Relaxed structures from a DFT study of gaseous NbCl5(PH3); name: pentachloro(phosphine)niobium

They can include metastable forms and fragments. An ion may have rearranged or come apart. Learned potentials proposed many of the starting structures.

The neutral form of NbCl5(PH3) (5 Cl, 3 H, 1 Nb and 1 P atoms, singlet), relaxed in ωB97X-D3(BJ):
10
pbc="F F F"
Nb 0.191 0.021 1.166
Cl 2.208 -0.879 0.458
Cl -0.702 -2.109 1.102
Cl -1.972 0.852 1.126
Cl 0.633 0.233 3.372
Cl 0.941 2.105 0.445
P -0.253 -0.059 -1.446
H -1.113 0.927 -1.948
H -0.808 -1.216 -2.016
H 0.875 0.126 -2.259

The cation of NbCl5(PH3) (5 Cl, 3 H, 1 Nb and 1 P atoms, charge +1, doublet), relaxed in ωB97X-D3(BJ):
10
pbc="F F F"
Nb 0.888 -0.865 1.46
Cl -1.017 0.343 1.485
Cl 0.877 -2.993 0.846
Cl 0.842 -0.391 -1.046
Cl 2.848 0.163 1.437
Cl 0.839 -1.25 3.647
P -1.002 1.163 -1.685
H -0.587 1.244 -3.019
H -1.671 2.384 -1.448
H -2.016 0.202 -1.677

The anion of NbCl5(PH3) (5 Cl, 3 H, 1 Nb and 1 P atoms, charge -1, doublet), relaxed in ωB97X-D3(BJ):
10
pbc="F F F"
Nb 0.174 -0.026 1.124
Cl 2.349 -0.955 0.642
Cl -0.737 -2.191 0.955
Cl -2.067 0.844 1.349
Cl 0.67 0.296 3.4
Cl 0.908 2.095 0.307
P -0.256 -0.044 -1.448
H -1.096 0.965 -1.947
H -0.815 -1.151 -2.117
H 0.867 0.167 -2.266

The neutral form of NbCl4(PH3) (4 Cl, 3 H, 1 Nb and 1 P atoms, doublet), relaxed in ωB97X-D3(BJ):
9
pbc="F F F"
Nb 0.627 0.589 0.911
Cl -1.476 1.296 1.486
Cl 1.748 1.358 -0.949
Cl 0.886 -1.549 1.697
Cl 1.906 1.763 2.428
P -0.684 -0.64 -1.028
H 0.056 -1.485 -1.871
H -1.743 -1.498 -0.687
H -1.319 0.166 -1.987

The cation of NbCl4(PH3) (4 Cl, 3 H, 1 Nb and 1 P atoms, charge +1, singlet), relaxed in ωB97X-D3(BJ):
9
pbc="F F F"
Nb -0.732 0.507 0.908
Cl -2.234 0.372 -0.725
Cl -0.15 -1.379 1.931
Cl 0.797 2.114 0.769
Cl -2.022 1.384 2.495
P 0.821 -0.566 -1.017
H 0.412 -1.815 -1.507
H 2.157 -0.805 -0.663
H 0.952 0.189 -2.191

The anion of NbCl4(PH3) (4 Cl, 3 H, 1 Nb and 1 P atoms, charge -1, triplet), relaxed in ωB97X-D3(BJ):
9
pbc="F F F"
Nb 0.711 0.429 0.892
Cl -1.25 1.728 1.347
Cl 2.069 1.076 -0.971
Cl 0.697 -1.883 1.52
Cl 2.12 1.266 2.67
P -0.783 -0.47 -0.983
H -0.282 -1.458 -1.854
H -2 -1.102 -0.658
H -1.282 0.412 -1.963
